Relaxed crystal structures

Hf8C4N3 (C2/m), relaxed in r2SCAN:
{"group": "C2/m", "cell": {"a": 9.159, "b": 9.18, "c": 6.481, "beta": 134.86}, "sites": [["Hf", "4g", 0, 0.2443, 0], ["Hf", "4h", 0, 0.2523, 0.5], ["Hf", "4i", 0.2441, 0, 0.4874], ["Hf", "4i", 0.2455, 0, -0.0001], ["C", "2a", 0, 0, 0], ["C", "2d", 0, 0.5, 0.5], ["C", "4e", 0.25, 0.25, 0], ["N", "2c", 0, 0, 0.5], ["N", "4f", 0.25, 0.25, 0.5]]}

Mg3Hf5N8 (R-3m), relaxed in r2SCAN:
{"group": "R-3m", "cell": {"a": 6.341, "c": 15.484}, "sites": [["Hf", "3a", 0, 0, 0], ["Hf", "9d", 0.5, 0, 0.5], ["Hf", "3b", 0, 0, 0.5], ["Mg", "9e", 0.5, 0, 0], ["N", "6c", 0, 0, 0.2459], ["N", "18h", 0.1657, -0.1657, 0.0841]]}

LuMgHf2N4 (Imma), relaxed in r2SCAN:
{"group": "Imma", "cell": {"a": 6.431, "b": 6.446, "c": 9.098}, "sites": [["Hf", "4a", 0, 0, 0], ["Hf", "4c", 0.25, 0.25, 0.25], ["Mg", "4b", 0, 0, 0.5], ["Lu", "4d", 0.25, 0.25, 0.75], ["N", "8h", 0, 0.0098, 0.2471], ["N", "8i", 0.2422, 0.25, 0.0054]]}

LuMgHf2N4 (Imma), relaxed in PBEsol:
{"group": "Imma", "cell": {"a": 6.399, "b": 6.413, "c": 9.057}, "sites": [["Hf", "4a", 0, 0, 0], ["Hf", "4c", 0.25, 0.25, 0.25], ["Mg", "4b", 0, 0, 0.5], ["Lu", "4d", 0.25, 0.25, 0.75], ["N", "8h", 0, 0.0095, 0.2471], ["N", "8i", 0.2423, 0.25, 0.0052]]}

Hf2N2Cl (P-3m1), relaxed in r2SCAN:
{"group": "P-3m1", "cell": {"a": 3.635, "c": 6.792}, "sites": [["Hf", "2d", "1/3", "2/3", 0.3304], ["N", "2d", "1/3", "2/3", 0.6454], ["Cl", "1a", 0, 0, 0]]}

Ca3Hf5N8 (R-3m), relaxed in r2SCAN:
{"group": "R-3m", "cell": {"a": 6.515, "c": 16.27}, "sites": [["Hf", "3a", 0, 0, 0], ["Hf", "9d", 0.5, 0, 0.5], ["Hf", "3b", 0, 0, 0.5], ["Ca", "9e", 0.5, 0, 0], ["N", "6c", 0, 0, 0.2375], ["N", "18h", 0.1608, -0.1608, 0.0894]]}
